Relaxed point defects in Ba2SeS (R-3m)

Each is one defect in a periodic cell, named by the atoms that it adds and removes. Nearby atoms may have rearranged, and its site needn't be the most stable one. Unless it was free, the lattice is the bulk crystal's, which may come from another functional.

Ba in place of one Se atom (Ba25S12Se11, charge +1, atomic moments summing to 0.9 μB), relaxed in r2SCAN+rVV10:
48
Lattice="-9.1894 2.6527 -7.5086 -2.2973 -9.2846 -7.5086 -11.4867 1.3264 7.5086" pbc="T T T"
S -11.456 -3.981 -11.166
Ba -6.939 -6.621 -9.515
Ba -11.455 -6.661 -9.39
Ba -13.781 -2.71 -9.36
Ba -9.126 -2.687 -9.442
Ba -3.753 -8.448 -8.151
Se -13.77 -5.355 -7.451
Se -18.409 -5.317 -7.461
Se -9.142 -5.35 -7.522
Se -11.442 -1.381 -7.511
Se -16.021 -1.321 -7.482
Ba -9.13 -7.992 -5.566
Ba -16.06 -3.988 -5.563
Ba -11.406 -3.985 -5.615
Ba -6.907 -4.021 -5.602
Ba -13.702 0.058 -5.592
Ba -20.665 -3.953 -5.542
Ba -9.192 -0.023 -5.545
Ba -4.698 -7.883 -5.124
S -4.673 -2.791 -3.852
S -11.367 -6.633 -3.796
S -18.343 -2.672 -3.759
S -9.163 -2.65 -3.757
S -13.724 -2.525 -3.846
S -6.895 1.315 -3.776
S -16.038 1.321 -3.733
S -11.468 1.324 -3.665
S -15.994 -6.696 -3.645
S -6.94 -6.629 -3.637
Ba -13.458 -4.973 -2.21
Ba -2.422 -1.773 -2.232
Ba -18.344 2.637 -1.983
Ba -9.142 -5.296 -1.9
Ba -16.051 -1.324 -1.933
Ba -11.416 -1.283 -1.907
Ba -6.873 -1.344 -1.947
Ba -13.808 2.601 -1.832
Se -16.021 -4.091 -0.038
Se -11.396 -3.964 0.004
Se -18.358 0.008 0.011
Se -9.121 -0.014 0.03
Se -4.462 -0.003 -0.045
Se -13.76 -0.057 0.059
Ba -13.747 -2.779 1.882
Ba -16.07 1.301 1.948
Ba -9.12 -2.666 1.951
Ba -11.435 1.275 2.001
S -11.441 -1.436 3.71

Ba in place of one Se atom (Ba25S12Se11, charge -1, atomic moments summing to 1.2 μB), relaxed in r2SCAN+rVV10:
48
Lattice="-9.1894 2.6527 -7.5086 -2.2973 -9.2846 -7.5086 -11.4867 1.3264 7.5086" pbc="T T T"
S -11.481 -3.945 -11.232
Ba -11.486 -6.629 -9.488
Ba -6.851 -6.644 -9.444
Ba -13.793 -2.654 -9.449
Ba -9.183 -2.605 -9.447
Se -18.385 -5.31 -7.522
Se -13.782 -5.306 -7.529
Se -9.179 -5.297 -7.545
Se -11.479 -1.309 -7.533
Ba -9.193 -7.952 -5.625
Ba -16.079 -3.968 -5.613
Ba -11.484 -3.986 -5.629
Ba -6.895 -3.984 -5.602
Ba -13.756 0.023 -5.616
Ba -4.688 -7.898 -5.476
Ba -20.57 -3.92 -5.457
Ba -9.181 -0.128 -5.46
S -16.113 -6.62 -3.822
S -11.464 -6.614 -3.822
S -4.625 -2.672 -3.801
S -13.766 -2.615 -3.805
S -16.053 1.329 -3.801
S -6.922 -6.634 -3.749
S -9.209 -2.689 -3.742
S -18.349 -2.633 -3.749
S -11.51 1.31 -3.727
S -6.861 1.315 -3.728
Ba -13.793 -5.176 -2.088
Ba -2.405 -1.384 -2.092
Ba -18.286 2.594 -2.075
Ba -9.219 -5.328 -1.933
Ba -16.08 -1.32 -1.946
Ba -11.492 -1.318 -1.919
Ba -6.894 -1.337 -1.935
Ba -13.782 2.646 -1.925
Se -16.087 -3.971 -0.022
Se -11.495 -3.995 -0.016
Se -6.892 -3.979 -0.02
Se -18.374 -0.006 -0.02
Se -13.795 -0.007 -0.004
Se -9.193 0 -0.021
Se -4.589 0.005 -0.027
Ba -13.791 -2.699 1.898
Ba -9.181 -2.65 1.9
Ba -16.123 1.339 1.894
Ba -11.487 1.325 1.939
S -11.494 -1.359 3.683
Ba -11.487 1.326 7.486

Ba in place of one Se atom (Ba25S12Se11, charge -3, atomic moments summing to 0.4 μB), relaxed in r2SCAN+rVV10:
48
Lattice="-9.1894 2.6527 -7.5086 -2.2973 -9.2846 -7.5086 -11.4867 1.3264 7.5086" pbc="T T T"
S -11.478 -3.93 -11.202
Ba -11.488 -6.637 -9.491
Ba -6.844 -6.653 -9.433
Ba -13.786 -2.658 -9.441
Ba -9.182 -2.607 -9.432
Se -18.39 -5.301 -7.508
Se -13.78 -5.311 -7.515
Se -9.176 -5.303 -7.537
Se -11.485 -1.318 -7.521
Ba -9.182 -7.96 -5.602
Ba -16.073 -3.98 -5.586
Ba -11.48 -3.981 -5.603
Ba -6.896 -3.986 -5.582
Ba -13.749 0.015 -5.587
Ba -4.624 -7.93 -5.497
Ba -9.178 -0.044 -5.5
Ba -20.607 -3.942 -5.449
S -16.125 -6.614 -3.828
S -11.438 -6.608 -3.839
S -6.9 -6.644 -3.75
S -13.767 -2.652 -3.769
S -9.2 -2.659 -3.751
S -4.614 -2.67 -3.78
S -16.067 1.333 -3.771
S -18.354 -2.641 -3.742
S -11.53 1.297 -3.682
S -6.842 1.303 -3.693
Ba -2.36 -1.369 -2.071
Ba -13.79 -5.267 -2.02
Ba -18.343 2.619 -2.024
Ba -9.218 -5.326 -1.933
Ba -16.072 -1.325 -1.938
Ba -11.486 -1.33 -1.918
Ba -6.894 -1.331 -1.935
Ba -13.785 2.65 -1.919
Se -16.094 -3.954 -0.006
Se -11.483 -3.993 0
Se -6.889 -3.982 -0.006
Se -18.36 -0.03 -0.005
Se -13.791 -0.008 0.015
Se -9.187 -0.001 -0.006
Se -4.578 -0.009 -0.013
Ba -13.785 -2.703 1.911
Ba -9.182 -2.652 1.921
Ba -16.122 1.343 1.912
Ba -11.479 1.325 1.971
S -11.49 -1.38 3.681
Ba -11.484 1.324 7.502
